Relaxed crystal structures

NiNbO3 (P-1), relaxed in r2SCAN+rVV10:
{"group": "P-1", "cell": {"a": 5.476, "b": 5.519, "c": 5.793, "alpha": 54.07, "beta": 54.17, "gamma": 54.5}, "sites": [["Ni", "2i", 0.349, 0.3509, 0.347], ["Nb", "2i", 0.1846, 0.1293, 0.1384], ["O", "2i", 0.5703, 0.9308, 0.2629], ["O", "2i", 0.235, 0.5529, 0.9611], ["O", "2i", 0.9388, 0.2407, 0.5595]]}

Co3FeNb2O9 (P-3), relaxed in r2SCAN+rVV10:
{"group": "P-3", "cell": {"a": 5.129, "c": 14.04}, "sites": [["Nb", "2c", 0, 0, 0.3587], ["Nb", "2c", 0, 0, 0.145], ["Fe", "2d", "1/3", "2/3", 0.008], ["Co", "2d", "1/3", "2/3", 0.5155], ["Co", "2d", "1/3", "2/3", 0.3073], ["Co", "2d", "1/3", "2/3", 0.8143], ["O", "6g", 0.2926, 0.001, 0.2499], ["O", "6g", 0.3392, 0.3279, 0.0825], ["O", "6g", 0.3229, 0.345, 0.4166]]}

NiMnFeNbO6 (R3), relaxed in r2SCAN+rVV10:
{"group": "R3", "cell": {"a": 5.121, "c": 13.981}, "sites": [["Mn", "3a", 0, 0, 0.358], ["Ni", "3a", 0, 0, 0.6528], ["Fe", "3a", 0, 0, 0.1423], ["Nb", "3a", 0, 0, 0.8574], ["O", "9b", 0.3176, 0.0078, 0.2477], ["O", "9b", 0.6943, 0.9865, 0.7521]]}

NiCoCrNbO6 (R-3), relaxed in r2SCAN+rVV10:
{"group": "R-3", "cell": {"a": 5.045, "c": 27.951}, "sites": [["Ni", "6c", 0, 0, 0.072], ["Co", "6c", 0, 0, 0.174], ["Cr", "6c", 0, 0, 0.3261], ["Nb", "6c", 0, 0, 0.4269], ["O", "18f", 0.6805, 0.9914, 0.124], ["O", "18f", 0.2946, 0.9887, 0.3736]]}

NiCo2MnNb2O9 (P-3), relaxed in r2SCAN+rVV10:
{"group": "P-3", "cell": {"a": 5.159, "c": 13.968}, "sites": [["Nb", "2c", 0, 0, 0.3585], ["Nb", "2c", 0, 0, 0.1386], ["Ni", "2d", "1/3", "2/3", 0.0094], ["Co", "2d", "1/3", "2/3", 0.5146], ["Mn", "2d", "1/3", "2/3", 0.3018], ["Co", "2d", "1/3", "2/3", 0.8097], ["O", "6g", 0.2912, 0.0092, 0.2479], ["O", "6g", 0.3447, 0.3282, 0.082], ["O", "6g", 0.3217, 0.3421, 0.4166]]}

NiCoCrNbO6 (Pna21), relaxed in r2SCAN+rVV10:
{"group": "Pna2_1", "cell": {"a": 5.105, "b": 8.729, "c": 9.528}, "sites": [["Cr", "4a", 0.1786, 0.162, 0.575], ["Nb", "4a", 0.6559, 0.0331, 0.8028], ["Co", "4a", 0.1632, 0.1564, 0.0199], ["Ni", "4a", 0.8362, 0.16, 0.321], ["O", "4a", 0.9914, 0.3232, 0.4522], ["O", "4a", 0.5399, 0.4891, 0.4459], ["O", "4a", 0.6644, 0.9917, 0.2051], ["O", "4a", 0.1831, 0.1585, 0.2198], ["O", "4a", 0.8437, 0.1676, 0.6861], ["O", "4a", 0.5103, 0.1612, 0.9437]]}

NiCoCrNbO6 (R3), relaxed in r2SCAN+rVV10:
{"group": "R3", "cell": {"a": 5.055, "c": 13.84}, "sites": [["Ni", "3a", 0, 0, 0.141], ["Cr", "3a", 0, 0, 0.3416], ["Co", "3a", 0, 0, 0.6363], ["Nb", "3a", 0, 0, 0.8418], ["O", "9b", 0.3165, 0.0231, 0.2472], ["O", "9b", 0.7019, 0.0201, 0.7465]]}
